Relaxed crystal structures

Mn3(BO3)2 (C2/m), relaxed in r2SCAN+U:
{"group": "C2/m", "cell": {"a": 9.572, "b": 3.204, "c": 8.588, "beta": 115.41}, "sites": [["Mn", "2a", 0, 0, 0], ["Mn", "4i", 0.0891, 0.5, 0.372], ["B", "4i", 0.3079, 0.5, 0.259], ["O", "4i", 0.3339, 0.5, 0.4322], ["O", "4i", 0.9335, 0, 0.2212], ["O", "4i", 0.1552, 0.5, 0.1429]]}
